Relaxed point defects in CuCd2InS4 (I-42m)

Each is one defect in a periodic cell, named by the atoms that it adds and removes. Nearby atoms may have rearranged, and its site needn't be the most stable one. Unless it was free, the lattice is the bulk crystal's, which may come from another functional.

Cd in place of one In atom (Cd13Cu6In5S24, charge -1), loosely relaxed in r2SCAN:
48
Lattice="2.8398 -8.5195 -5.758 2.8398 8.5195 -5.758 8.5195 -2.8398 5.758" pbc="T T T"
Cd 5.659 -2.826 -8.62
S 7.174 -4.193 -7.088
S 4.14 -1.545 -7.11
S 9.855 -1.508 -7.092
S 7.215 1.532 -7.113
S 4.188 4.184 -7.085
In 5.675 -5.671 -5.762
Cu 8.499 -2.851 -5.757
Cd 5.68 -0.008 -5.766
In 11.337 -0.016 -5.76
In 5.683 5.668 -5.76
Cu 14.184 -2.848 -5.739
Cu 2.856 2.841 -5.742
S 7.179 -7.174 -4.45
S 4.174 -4.18 -4.446
S 9.87 -4.195 -4.443
S 7.209 -1.535 -4.4
S 12.839 -1.484 -4.426
S 4.157 1.521 -4.395
S 9.872 1.491 -4.423
S 7.179 4.187 -4.426
S 4.197 7.162 -4.433
Cd 5.666 -8.491 -2.872
Cd 2.871 -5.693 -2.869
Cd 8.512 -5.672 -2.887
Cd 11.375 -2.874 -2.864
Cd 5.701 -2.837 -2.9
Cd 2.855 0.024 -2.885
Cd 8.513 -0.038 -2.894
Cd 5.66 2.816 -2.893
Cd 11.362 2.834 -2.877
S 9.984 -7.051 -1.334
S 7.04 -4.326 -1.313
S 4.329 -1.362 -1.327
S 10.036 -1.337 -1.322
S 1.334 1.339 -1.308
S 7.037 1.341 -1.331
S 10.011 4.331 -1.325
Cu 5.689 -5.682 0.002
Cu 11.318 -5.685 -0.014
In 8.544 -2.833 -0.014
Cu 5.685 -0.015 -0.014
In 8.515 2.833 -0.002
S 10.006 -4.33 1.338
S 7.041 -1.351 1.324
S 10.01 1.352 1.32
Cd 5.68 -2.837 2.875
Cd 8.532 0.004 2.879

In in place of one S atom (Cd12Cu6In7S23, charge +1), loosely relaxed in r2SCAN:
48
Lattice="2.8398 -8.5195 -5.758 2.8398 8.5195 -5.758 8.5195 -2.8398 5.758" pbc="T T T"
Cd 5.635 -2.809 -8.595
S 7.198 -4.159 -7.131
S 9.722 -1.439 -7.146
S 4.243 4.02 -7.112
S 4.211 -1.436 -7.048
In 7.372 1.739 -7.005
In 5.686 -5.637 -5.843
Cu 8.517 -2.871 -5.753
In 5.635 5.626 -5.801
Cu 2.84 2.819 -5.709
In 5.724 -0.004 -5.572
S 7.284 -7.081 -4.577
S 4.228 -4.057 -4.592
S 12.781 -1.506 -4.492
S 4.14 7.139 -4.488
S 9.912 -4.151 -4.45
S 9.838 1.396 -4.414
S 7.109 4.132 -4.412
S 7.17 -1.668 -4.327
S 4.042 1.43 -4.322
Cd 5.826 -8.549 -3.232
Cd 2.826 -5.552 -3.224
Cd 8.564 -5.644 -2.922
Cd 8.46 -0.119 -2.855
Cd 5.59 2.737 -2.861
Cd 8.477 5.679 -2.853
Cd 5.617 -2.904 -2.815
Cd 11.372 -2.838 -2.829
Cd 2.75 -0.066 -2.797
Cd 11.353 2.757 -2.829
S 10.002 -7.019 -1.358
S 9.989 4.303 -1.356
S 7.097 -4.32 -1.303
S 4.313 -1.383 -1.279
S 10.023 -1.345 -1.285
S 7.052 1.334 -1.349
S 1.298 1.358 -1.289
In 8.492 -8.531 -0.104
Cu 11.309 -5.603 -0.085
Cu 5.735 -0.03 -0.05
In 8.512 2.819 0.005
Cu 11.303 5.66 -0.023
In 8.567 -2.813 0.065
Cu 6.049 -5.34 0.383
S 10.029 1.36 1.326
S 9.976 -4.403 1.364
S 7 -1.364 1.351
Cd 8.535 0 2.857

In in place of one S atom (Cd12Cu6In7S23, charge +3), relaxed in r2SCAN:
48
Lattice="2.8398 -8.5195 -5.758 2.8398 8.5195 -5.758 8.5195 -2.8398 5.758" pbc="T T T"
Cd 5.688 -2.917 -8.693
S 4.083 -1.577 -7.234
S 7.161 -4.177 -7.102
S 9.761 -1.515 -7.109
S 4.278 4.104 -7.077
In 6.546 2.222 -6.375
In 5.676 -5.662 -5.792
Cu 8.498 -2.913 -5.76
Cu 2.889 2.77 -5.77
In 5.322 -0.509 -5.48
S 9.882 -4.187 -4.466
S 4.308 -4.038 -4.473
S 12.752 -1.489 -4.528
S 4.114 7.195 -4.46
S 7.204 -7.063 -4.424
S 7.217 -1.561 -4.411
S 4.216 1.439 -4.421
S 9.84 1.45 -4.401
S 7.051 4.212 -4.412
Cd 2.524 -5.306 -3.429
Cd 5.925 -8.735 -3.193
Cd 8.592 -5.629 -2.859
Cd 11.287 -2.782 -2.919
Cd 11.341 2.839 -2.877
Cd 2.744 0.025 -2.783
Cd 8.491 -0.017 -2.82
Cd 5.662 2.773 -2.75
Cd 8.579 5.681 -2.792
Cd 5.73 -2.827 -2.738
S 10.007 -7.029 -1.314
S 7.094 -4.32 -1.272
S 4.357 -1.27 -1.301
S 10.018 -1.347 -1.304
S 7.034 1.313 -1.277
S 1.294 1.399 -1.288
S 10.037 4.291 -1.304
In 8.429 -8.502 -0.123
In 2.801 -2.717 -0.065
Cu 11.318 -11.33 -0.021
Cu 11.324 -5.66 -0.017
In 8.539 2.807 0.024
In 8.556 -2.797 0.072
Cu 5.676 0.032 0.07
Cu 6.011 -5.308 0.41
S 10.042 1.287 1.286
S 10.033 -4.335 1.37
S 6.991 -1.359 1.363
Cd 8.51 0.027 2.855

In in place of one S atom (Cd12Cu6In7S23, charge -1), loosely relaxed in r2SCAN:
48
Lattice="2.8398 -8.5195 -5.758 2.8398 8.5195 -5.758 8.5195 -2.8398 5.758" pbc="T T T"
Cd 7.949 0.269 -8.829
Cd 5.616 -2.835 -8.66
S 7.194 -4.149 -7.15
S 9.538 -1.184 -7.171
S 4.465 3.896 -7.162
S 4.069 -1.572 -7.125
In 7.171 2.149 -6.729
In 5.779 -0.129 -5.851
In 5.74 -5.613 -5.794
Cu 8.499 -2.764 -5.817
In 11.158 0.115 -5.817
In 5.709 5.547 -5.751
Cu 2.968 2.838 -5.74
S 12.573 -1.56 -4.649
S 4.078 7.033 -4.61
S 9.82 -4.185 -4.49
S 4.186 -4.111 -4.547
S 7.112 -7.17 -4.418
S 4.151 1.393 -4.379
S 7.144 -1.664 -4.302
S 9.86 1.538 -4.25
S 7.191 4.364 -4.132
Cd 3.132 -6.154 -3.467
Cd 8.466 -5.652 -2.904
Cd 11.293 -2.861 -2.864
Cd 5.635 2.755 -2.9
Cd 5.599 -2.941 -2.779
Cd 8.439 -0.082 -2.846
Cd 2.843 -0.005 -2.78
Cd 11.517 2.699 -2.713
Cd 8.439 5.948 -2.634
S 9.965 4.281 -1.406
S 9.934 -7 -1.321
S 10.058 -1.297 -1.283
S 6.997 1.324 -1.298
S 1.325 1.387 -1.274
S 7.151 -4.239 -1.211
S 4.328 -1.382 -1.237
Cu 11.27 5.655 -0.089
Cu 11.251 -5.629 0.015
In 8.503 2.828 -0.008
In 8.603 -2.747 0.115
Cu 5.659 0.013 0.068
Cu 6.008 -5.244 0.488
S 10.017 1.312 1.274
S 9.998 -4.342 1.438
S 7.019 -1.307 1.414
Cd 8.533 0.061 2.918

In in place of one S atom (Cd12Cu6In7S23, charge -3), loosely relaxed in r2SCAN:
48
Lattice="2.8398 -8.5195 -5.758 2.8398 8.5195 -5.758 8.5195 -2.8398 5.758" pbc="T T T"
Cu 5.691 0.002 -11.449
Cd 5.671 -2.777 -8.626
Cd 8.576 -0.072 -8.587
Cd 5.558 2.827 -8.536
In 7.605 1.913 -7.164
S 7.12 -4.239 -7.11
S 9.868 -1.73 -7.068
S 4.081 -1.56 -7.105
S 4.019 4.266 -7.052
In 5.818 0.12 -6.078
In 11.233 -0.092 -5.8
In 5.658 5.605 -5.773
In 5.624 -5.703 -5.726
Cu 8.437 -2.936 -5.716
Cu 2.852 2.853 -5.657
S 7.233 -7.226 -4.595
S 4.085 -4.181 -4.533
S 12.81 -1.472 -4.465
S 9.829 -4.258 -4.396
S 7.095 -1.603 -4.417
S 4.134 1.435 -4.416
S 9.888 1.495 -4.388
S 4.219 7.148 -4.446
S 7.178 4.193 -4.348
Cd 8.46 -0.089 -2.995
Cd 8.387 -5.759 -2.894
Cd 5.603 -2.952 -2.924
Cd 11.392 -2.871 -2.917
Cd 5.612 2.774 -2.911
Cd 2.87 -0.018 -2.843
S 10.114 -1.23 -1.402
S 7.078 1.334 -1.395
S 9.898 -7.065 -1.329
S 7.171 -4.185 -1.283
S 4.354 -1.411 -1.322
S 1.31 1.316 -1.328
S 10.024 4.348 -1.261
Cu 5.766 -0.043 -0.086
Cu 11.248 -5.688 -0.029
In 8.688 -2.707 -0.038
In 8.497 2.832 -0.007
Cu 6.032 -5.318 0.317
S 10.006 -4.319 1.342
S 7.073 -1.341 1.317
S 9.97 1.36 1.365
Cd 8.476 -5.626 2.873
Cd 5.753 -2.86 2.864
Cd 8.496 0.023 2.928

In in place of one S atom (Cd12Cu6In7S23, charge +2, atomic moments summing to 0.6 μB), relaxed in r2SCAN:
48
Lattice="2.8398 -8.5195 -5.758 2.8398 8.5195 -5.758 8.5195 -2.8398 5.758" pbc="T T T"
Cd 5.657 -2.858 -8.632
S 7.183 -4.177 -7.117
S 4.168 -1.498 -7.106
S 9.764 -1.479 -7.11
S 4.212 4.059 -7.088
In 7.413 1.803 -6.97
In 5.677 -5.66 -5.833
Cu 8.5 -2.875 -5.761
In 5.596 -0.1 -5.636
S 7.24 -7.087 -4.5
S 9.888 -4.162 -4.46
S 4.253 -4.091 -4.511
S 12.793 -1.522 -4.495
S 4.139 7.129 -4.494
S 7.182 -1.577 -4.398
S 9.842 1.413 -4.421
S 4.1 1.455 -4.384
S 7.106 4.14 -4.418
Cd 5.912 -8.718 -3.243
Cd 2.656 -5.452 -3.242
Cd 8.587 -5.644 -2.897
Cd 11.336 -2.836 -2.864
Cd 5.669 -2.831 -2.822
Cd 8.458 -0.072 -2.832
Cd 2.781 -0.039 -2.823
Cd 5.613 2.748 -2.843
Cd 11.348 2.796 -2.838
Cd 8.509 5.656 -2.848
S 10.023 -7.023 -1.341
S 7.102 -4.294 -1.319
S 4.323 -1.356 -1.288
S 10.018 -1.346 -1.307
S 1.311 1.348 -1.303
S 7.017 1.32 -1.311
S 9.992 4.296 -1.334
In 8.504 -8.526 -0.098
In 2.815 -2.874 -0.06
Cu 11.335 -5.645 -0.042
Cu 5.7 -0.027 0.012
Cu 11.341 -0.027 0.034
In 8.503 2.813 0.007
Cu 11.317 5.658 -0.036
In 8.576 -2.802 0.068
Cu 6.067 -5.308 0.389
S 10.016 1.344 1.314
S 9.996 -4.384 1.363
S 7.005 -1.373 1.363
Cd 8.534 -0.003 2.857

In in place of one S atom (Cd12Cu6In7S23, charge -2, atomic moments summing to 0.5 μB), loosely relaxed in r2SCAN:
48
Lattice="2.8398 -8.5195 -5.758 2.8398 8.5195 -5.758 8.5195 -2.8398 5.758" pbc="T T T"
Cu 5.69 0.008 -11.438
Cd 5.664 -2.785 -8.627
Cd 5.567 2.94 -8.556
In 7.569 1.888 -7.202
S 7.128 -4.227 -7.115
S 4.111 -1.533 -7.097
S 9.9 -1.716 -7.04
S 3.996 4.265 -7.02
In 5.815 0.107 -5.99
In 11.279 -0.083 -5.801
In 5.644 5.626 -5.785
In 5.637 -5.704 -5.75
Cu 8.442 -2.934 -5.719
Cu 2.817 2.815 -5.66
S 7.241 -7.221 -4.617
S 4.108 -4.165 -4.568
S 9.831 -4.249 -4.397
S 7.109 -1.611 -4.407
S 12.826 -1.451 -4.43
S 4.123 1.434 -4.402
S 9.887 1.471 -4.399
S 7.154 4.197 -4.37
S 4.235 7.155 -4.427
Cd 8.459 -0.096 -2.973
Cd 8.402 -5.772 -2.914
Cd 5.594 -2.947 -2.932
Cd 11.387 -2.873 -2.911
Cd 5.603 2.772 -2.904
Cd 5.812 -8.592 -2.836
Cd 2.85 -0.015 -2.843
S 10.077 -1.276 -1.383
S 7.077 1.339 -1.395
S 9.912 -7.062 -1.334
S 7.143 -4.22 -1.311
S 4.339 -1.418 -1.33
S 1.305 1.317 -1.323
S 10.024 4.35 -1.258
Cu 5.76 -0.052 -0.101
Cu 11.263 -5.674 -0.05
In 8.644 -2.744 -0.03
In 8.496 2.831 0.003
Cu 6.039 -5.313 0.331
S 10.001 -4.326 1.332
S 7.062 -1.347 1.312
S 9.972 1.355 1.362
Cd 8.473 -5.62 2.873
Cd 5.752 -2.867 2.865
Cd 8.501 0.014 2.918

In in place of one Cu atom (Cd12Cu5In7S24, charge +2), relaxed in r2SCAN:
48
Lattice="2.8398 -8.5195 -5.758 2.8398 8.5195 -5.758 8.5195 -2.8398 5.758" pbc="T T T"
Cd 5.603 -2.91 -8.558
S 7.197 -4.185 -7.088
S 4.181 -1.494 -7.06
S 9.854 -1.518 -7.07
S 7.178 1.493 -7.062
S 4.158 4.166 -7.07
In 5.686 -0.005 -5.751
Cu 8.522 2.832 -5.753
In 5.765 -5.606 -5.67
Cu 8.486 -2.832 -5.748
S 7.203 -7.183 -4.431
S 4.184 -4.169 -4.432
S 9.851 -4.174 -4.448
S 7.166 -1.491 -4.433
S 4.196 1.498 -4.447
S 9.846 1.485 -4.431
S 7.174 4.159 -4.431
S 12.762 -1.406 -4.339
S 4.276 7.078 -4.338
Cd 2.921 -0.068 -2.961
Cd 8.52 -5.657 -2.866
Cd 5.702 -2.83 -2.875
Cd 8.51 -0.02 -2.882
Cd 5.673 2.819 -2.884
Cd 5.747 -8.447 -2.815
Cd 2.915 -5.616 -2.814
Cd 11.278 -2.909 -2.803
S 1.455 1.443 -1.416
S 9.921 4.242 -1.428
S 10.029 -7.013 -1.321
S 7.01 -4.345 -1.322
S 4.339 -1.344 -1.318
S 9.999 -1.341 -1.319
S 7.012 1.328 -1.339
In 8.453 -8.451 -0.077
In 2.907 -2.92 -0.075
Cu 11.352 -5.672 0.01
In 8.505 -2.847 -0.027
In 0.004 0 -0.01
Cu 5.686 -0.01 -0.015
Cu 11.351 -0.04 -0.002
In 8.437 2.768 0.054
S 10.003 -4.324 1.307
S 7.031 -1.345 1.303
S 10.03 1.343 1.303
Cd 8.589 -5.755 2.796
Cd 5.608 -2.769 2.794
Cd 8.459 0.062 2.809

In in place of one Cd atom (Cd11Cu6In7S24, charge +1), loosely relaxed in r2SCAN:
48
Lattice="2.8398 -8.5195 -5.758 2.8398 8.5195 -5.758 8.5195 -2.8398 5.758" pbc="T T T"
Cd 5.679 -2.859 -8.643
S 7.166 -4.185 -7.067
S 4.182 -1.525 -7.07
S 9.867 -1.502 -7.071
S 7.134 1.519 -7.131
S 4.217 4.149 -7.131
In 5.696 -5.707 -5.767
Cu 8.522 -2.856 -5.751
Cu 2.85 2.814 -5.779
Cu 8.499 2.844 -5.773
Cu 2.847 -8.501 -5.734
In 5.646 -0.017 -5.745
S 9.844 1.497 -4.451
S 7.183 -7.171 -4.419
S 4.152 -4.216 -4.387
S 9.887 -4.184 -4.437
S 7.17 -1.493 -4.448
S 12.883 -1.455 -4.384
S 4.191 1.503 -4.433
S 7.17 4.184 -4.434
S 4.188 7.157 -4.438
Cd 5.703 -8.55 -2.903
In 2.845 -5.678 -2.883
Cd 8.537 -5.665 -2.882
Cd 11.347 -2.87 -2.852
Cd 5.702 -2.818 -2.86
Cd 2.828 0.013 -2.881
Cd 8.508 0 -2.881
Cd 5.681 2.844 -2.867
S 10.028 -7.032 -1.331
S 7.024 -4.34 -1.33
S 10.01 -1.35 -1.339
S 4.334 -1.332 -1.331
S 7.023 1.343 -1.323
S 1.335 1.354 -1.318
S 10.033 4.344 -1.306
In 8.505 -8.492 -0.027
Cu 11.335 -5.686 0.017
In 2.87 -2.827 0.004
In 8.515 -2.839 -0.006
Cu 5.678 0.001 0.006
In 8.528 2.831 -0.01
S 10.008 -4.329 1.331
S 7.024 -1.35 1.32
S 10.038 1.337 1.297
Cd 8.532 0 2.85
Cd 8.487 -5.658 2.853
Cd 5.694 -2.844 2.88

Cd in place of one Cu atom (Cd25Cu11In12S48, charge +1), relaxed in r2SCAN:
96
Lattice="-8.5195 -8.5195 -5.758 8.5195 -8.5195 -5.758 5.6796 -5.6796 11.5161" pbc="T T T"
Cd 0.038 -14.13 -8.577
S 1.48 -15.557 -7.076
S 4.154 -12.886 -7.098
S -1.502 -12.835 -7.056
Cu 2.821 -14.215 -5.753
Cu -2.838 -8.523 -5.754
Cu 2.829 -8.525 -5.755
In 5.605 -11.428 -5.726
In 0.002 -11.345 -5.74
S -1.488 -15.548 -4.433
S 4.187 -15.545 -4.441
S -4.16 -12.871 -4.412
S 1.492 -12.851 -4.435
S 7.167 -12.859 -4.438
S -1.492 -9.855 -4.425
S 4.175 -9.868 -4.435
S -4.179 -7.172 -4.439
S 1.489 -7.174 -4.441
S 7.042 -7.047 -4.313
Cd 2.829 -17.022 -2.891
Cd 0.004 -14.201 -2.879
Cd 5.67 -14.211 -2.877
Cd 2.821 -11.363 -2.868
Cd -2.823 -11.35 -2.871
Cd 0.006 -8.514 -2.877
Cd -2.822 -5.676 -2.88
Cd 2.831 -5.696 -2.885
Cd 8.477 -11.424 -2.817
Cd 5.608 -8.559 -2.81
Cd -5.611 -8.481 -2.816
S 4.325 -18.376 -1.325
S 1.341 -15.7 -1.322
S 7.014 -15.702 -1.328
S -1.335 -12.703 -1.324
S 4.336 -12.704 -1.336
S -4.315 -10.022 -1.301
S 1.343 -10.006 -1.321
S 7.02 -10.018 -1.31
S -1.342 -7.018 -1.329
S 4.31 -7.012 -1.3
S 1.344 -4.341 -1.317
Cu 5.671 -17.038 0.002
In -2.836 -14.191 -0.021
In 2.849 -14.205 -0.023
In 8.497 -14.21 -0.004
Cu 0.004 -11.358 -0.001
Cu 5.668 -11.371 0.002
Cu 11.353 -11.361 0.005
In -2.828 -8.504 -0.001
In 2.825 -8.521 0.015
In 8.515 -8.528 0.018
Cu -0.005 -5.686 0.004
Cu 5.683 -5.687 0.007
In 2.907 -2.908 -0.033
S 7.026 -18.378 1.317
S 4.332 -15.691 1.317
S 9.992 -15.706 1.308
S -4.33 -12.704 1.314
S 1.372 -12.698 1.298
S 7.018 -12.713 1.32
S -1.327 -9.992 1.309
S 4.335 -10.008 1.317
S 10.013 -10.018 1.328
S 1.345 -7.013 1.329
S 1.47 -1.471 1.445
Cd 0.07 -14.237 2.81
Cd 11.29 -14.155 2.813
Cd -2.876 -11.287 2.816
Cd 2.86 -17.034 2.877
Cd 8.51 -17.024 2.888
Cd 5.675 -14.203 2.874
Cd 2.856 -11.363 2.869
Cd 8.502 -11.358 2.866
Cd 0.001 -8.505 2.878
Cd 5.68 -8.52 2.873
Cd 2.84 -5.686 2.887
S -1.366 -12.727 4.31
S 1.499 -15.545 4.438
S 7.166 -15.542 4.437
S 4.178 -12.865 4.426
S 9.851 -12.853 4.437
S 7.169 -9.87 4.428
S 1.526 -9.839 4.415
S 4.196 -7.171 4.434
S 1.497 -4.207 4.456
In 5.68 -11.377 5.733
In 11.287 -11.292 5.72
In 0.072 -11.288 5.787
Cu 2.85 -8.506 5.759
Cu 8.505 -8.525 5.753
S 4.183 -9.885 7.053
S 9.841 -9.84 7.102
S 7.167 -7.168 7.069
Cd 5.72 -8.586 8.572
S 4.204 -7.152 10.069
Cd 5.678 -5.678 11.514

Cu in place of one Cd atom (Cd23Cu13In12S48, charge -1), relaxed in r2SCAN:
96
Lattice="-8.5195 -8.5195 -5.758 8.5195 -8.5195 -5.758 5.6796 -5.6796 11.5161" pbc="T T T"
Cu -0.027 -16.965 -11.452
S -1.228 -15.565 -10.064
Cu -0.001 -14.2 -8.632
S 1.378 -15.425 -7.205
S -1.37 -12.98 -7.209
S 4.181 -12.855 -7.084
In 0.037 -16.978 -5.833
Cu -2.783 -14.182 -5.832
Cu 2.789 -14.235 -5.807
In -5.678 -11.356 -5.752
In -0.025 -11.434 -5.834
In 5.669 -11.361 -5.763
Cu -2.85 -8.537 -5.763
Cu 2.841 -8.524 -5.755
S 1.484 -18.509 -4.46
S 4.166 -15.55 -4.457
S -1.485 -15.543 -4.451
S -4.161 -12.868 -4.47
S -1.484 -9.901 -4.469
S 1.499 -12.853 -4.442
S 7.163 -12.863 -4.429
S -7.174 -9.862 -4.438
S 4.213 -9.848 -4.422
S -4.199 -7.182 -4.443
S 1.489 -7.172 -4.433
Cd 2.841 -17.056 -2.877
Cd 0.007 -14.199 -2.892
Cd 5.672 -14.229 -2.878
Cd -2.851 -11.352 -2.897
Cd 2.846 -11.356 -2.898
Cd 8.513 -11.352 -2.883
Cd -5.739 -8.451 -2.852
Cd -0.01 -8.55 -2.904
Cd 5.763 -8.474 -2.912
Cd -2.862 -5.687 -2.889
Cd 2.852 -5.676 -2.884
S 4.336 -18.387 -1.316
S 1.345 -15.693 -1.323
S 7.01 -15.721 -1.296
S -1.358 -12.708 -1.331
S 4.333 -12.712 -1.327
S -4.357 -10.008 -1.346
S 1.345 -10.022 -1.327
S 7.029 -10.012 -1.317
S -1.352 -7.045 -1.342
S 4.34 -7.036 -1.336
S 1.345 -4.34 -1.319
In 2.848 -14.211 0.01
In 8.517 -14.214 0.001
Cu -0.009 -11.367 0.003
Cu 5.677 -11.363 0.006
Cu 11.349 -11.365 -0.003
In -2.858 -8.528 -0.015
In 2.846 -8.522 -0.016
Cu -0.014 -5.696 -0.002
In 2.907 -19.914 0.063
Cu 5.702 -17.104 0.072
S 1.361 -18.393 1.319
S -1.346 -15.691 1.33
S 4.335 -15.7 1.335
S 9.993 -15.71 1.342
S 1.35 -12.708 1.327
S 7.041 -12.706 1.331
S -1.358 -10.011 1.321
S 4.322 -10.019 1.331
S 1.347 -7.037 1.324
S 6.908 -18.515 1.451
Cd 8.447 -17.099 2.848
Cd 2.896 -17.121 2.909
Cd 0.01 -14.198 2.896
Cd 5.691 -14.211 2.888
Cd 11.348 -14.212 2.893
Cd -2.844 -11.363 2.891
Cd 2.821 -11.35 2.902
Cd 8.554 -11.353 2.879
Cd -0.005 -8.521 2.888
Cd 5.698 -8.513 2.86
Cd 2.86 -5.677 2.86
S 1.509 -15.579 4.415
S 7.179 -15.559 4.44
S -1.492 -12.854 4.438
S 4.185 -12.854 4.438
S 7.174 -9.87 4.429
S 4.186 -7.183 4.432
S 1.49 -4.203 4.424
S 9.887 -12.842 4.456
S 1.459 -9.876 4.46
In 5.678 -11.356 5.76
In -0.068 -11.336 5.828
Cu 2.827 -8.528 5.765
Cu 8.519 -8.526 5.764
In 5.676 -5.684 5.759
S 4.192 -9.86 7.094
S 4.179 -4.195 7.084
Cd 5.674 -8.502 8.663
S 4.34 -7.002 10.229
